Relaxed point defects in HfPbS3 (Pnma)

Each is one defect in a periodic cell, named by the atoms that it adds and removes. Nearby atoms may have rearranged, and its site needn't be the most stable one. Unless it was free, the lattice is the bulk crystal's, which may come from another functional.

One S vacancy (Hf12Pb12S35, charge +2), loosely relaxed in r2SCAN:
59
Lattice="9.1803 3.7651 0 0 11.2954 0 0 0 14.0543" pbc="T T T"
S 3.125 10.448 -0.001
S 6.227 4.634 0.21
S 6.255 8.535 0.227
S 6.308 12.215 0.152
Hf 1.419 0.931 0.318
Hf 1.648 4.707 0.746
Hf 1.667 8.519 0.757
S 0.042 10.442 1.449
S 0.051 2.716 1.484
S 0.057 6.595 1.516
Pb 4.866 2.965 2.168
Pb 4.446 6.556 2.504
Pb 4.91 10.166 2.489
S 2.695 4.539 2.957
S 2.691 8.577 2.991
S 6.938 4.671 4.022
S 6.899 8.509 3.987
S 7.02 12.241 4.056
Pb 8.785 6.596 4.567
Pb 8.889 10.351 4.647
Pb 8.865 14.12 4.734
S 4.39 2.799 5.55
S 4.376 10.39 5.541
S 4.372 6.594 5.568
Hf 5.926 4.698 6.34
Hf 5.936 8.488 6.361
Hf 5.969 12.244 6.356
S 1.518 0.96 6.82
S 1.499 4.711 6.882
S 1.487 8.468 6.876
S 7.461 6.598 7.082
S 7.476 10.344 7.125
S 7.479 14.13 7.153
Hf 2.998 2.843 7.713
Hf 2.971 6.583 7.733
Hf 2.963 10.36 7.718
S 4.593 4.716 8.505
S 4.58 8.49 8.498
S 4.587 12.226 8.5
Pb 0.105 0.966 9.257
Pb 0.149 4.706 9.384
Pb 0.124 8.466 9.392
S 2.006 2.808 9.973
S 2.011 6.593 10.008
S 1.961 10.39 9.965
S 6.743 2.839 11.094
S 6.818 10.324 11.104
S 6.674 6.569 11.198
Pb 4.852 8.507 11.645
Pb 4.905 12.2 11.566
Pb 4.78 4.669 11.724
S 0.067 0.978 12.449
S 0.221 8.483 12.627
S 0.153 4.651 12.663
Hf 7.745 14.041 13.349
Hf 7.858 10.371 13.372
Hf 7.684 6.661 13.455
S 3.096 2.766 13.948
S 3.093 6.589 13.947

One S vacancy (Hf12Pb12S35), relaxed in r2SCAN:
59
Lattice="9.1803 3.7651 0 0 11.2954 0 0 0 14.0543" pbc="T T T"
S 6.221 4.726 0.141
S 6.203 8.455 0.123
S 6.203 12.233 0.165
Hf 1.458 0.939 0.428
Hf 1.516 4.705 0.754
Hf 1.515 8.479 0.75
S 9.155 6.496 1.458
S 9.072 10.351 1.485
S 9.147 14.213 1.468
Pb 4.239 2.59 2.42
Pb 4.292 6.597 2.52
Pb 4.259 10.578 2.46
S 2.402 4.627 3.036
S 2.389 8.552 3.042
S 7.048 4.707 4.047
S 7.058 8.455 4.019
S 7.05 12.241 4.047
Pb 8.939 6.585 4.614
Pb 8.951 10.347 4.566
Pb 8.922 14.119 4.638
S 4.476 2.812 5.561
S 4.474 6.591 5.573
S 4.472 10.362 5.566
Hf 6.078 4.701 6.32
Hf 6.087 8.481 6.314
Hf 6.069 12.227 6.334
S 1.62 0.942 6.864
S 1.594 4.713 6.91
S 1.593 8.467 6.919
S 7.573 6.59 7.14
S 7.574 10.35 7.134
S 7.572 14.114 7.151
Hf 3.099 2.834 7.723
Hf 3.089 6.587 7.736
Hf 3.091 10.349 7.73
S 4.691 4.704 8.494
S 4.696 8.475 8.486
S 4.687 12.237 8.507
Pb 0.219 0.94 9.321
Pb 0.239 4.712 9.427
Pb 0.245 8.468 9.45
S 2.086 2.812 9.996
S 2.121 6.589 10.027
S 2.098 10.369 10.007
S 6.714 2.831 11.107
S 6.75 6.574 11.07
S 6.722 10.358 11.082
Pb 4.871 8.457 11.625
Pb 4.845 12.235 11.644
Pb 4.853 4.717 11.715
S 0.117 0.927 12.495
S 0.126 4.717 12.62
S 0.106 8.475 12.631
Hf 7.682 6.629 13.377
Hf 7.717 10.342 13.372
Hf 7.659 14.092 13.409
S 3.01 2.835 13.912
S 3.021 10.339 13.942
S 2.991 6.593 13.993

One S vacancy (Hf12Pb12S35, charge +1, atomic moments summing to 0.4 μB), loosely relaxed in r2SCAN:
59
Lattice="9.1803 3.7651 0 0 11.2954 0 0 0 14.0543" pbc="T T T"
S 6.265 8.485 0.148
S 6.291 12.211 0.147
S 6.265 4.681 0.168
Hf 1.459 0.921 0.334
Hf 1.618 4.688 0.737
Hf 1.626 8.488 0.739
S 0.052 2.711 1.457
S 0.016 6.58 1.496
S 0.045 10.444 1.457
Pb 4.528 2.684 2.396
Pb 4.427 6.572 2.463
Pb 4.557 10.447 2.518
S 2.588 4.587 2.985
S 2.578 8.559 2.998
S 6.945 4.682 4.009
S 6.937 8.507 3.981
S 7.004 12.24 4.039
Pb 8.806 6.604 4.569
Pb 8.891 10.345 4.593
Pb 8.853 14.131 4.667
S 4.396 2.802 5.537
S 4.386 6.598 5.548
S 4.387 10.385 5.54
Hf 5.955 4.71 6.312
Hf 5.973 8.481 6.316
Hf 5.99 12.237 6.345
S 1.535 0.954 6.815
S 1.512 4.715 6.868
S 1.507 8.472 6.872
S 7.48 6.597 7.09
S 7.491 10.347 7.11
S 7.486 14.132 7.13
Hf 3.003 2.842 7.707
Hf 2.993 6.589 7.717
Hf 2.982 10.357 7.716
S 4.603 4.709 8.477
S 4.601 8.489 8.469
S 4.6 12.237 8.486
Pb 0.129 0.953 9.262
Pb 0.166 4.718 9.385
Pb 0.156 8.469 9.402
S 2.007 2.809 9.966
S 2.036 6.596 9.999
S 1.995 10.384 9.974
S 6.754 2.828 11.111
S 6.738 6.563 11.12
S 6.81 10.336 11.086
Pb 4.899 8.476 11.64
Pb 4.911 12.204 11.613
Pb 4.85 4.688 11.757
S 0.121 0.941 12.448
S 0.181 4.673 12.632
S 0.197 8.476 12.626
Hf 7.714 6.629 13.406
Hf 7.834 10.343 13.37
Hf 7.735 14.059 13.391
S 3.085 2.777 13.929
S 3.071 6.582 13.945
S 3.103 10.388 13.981
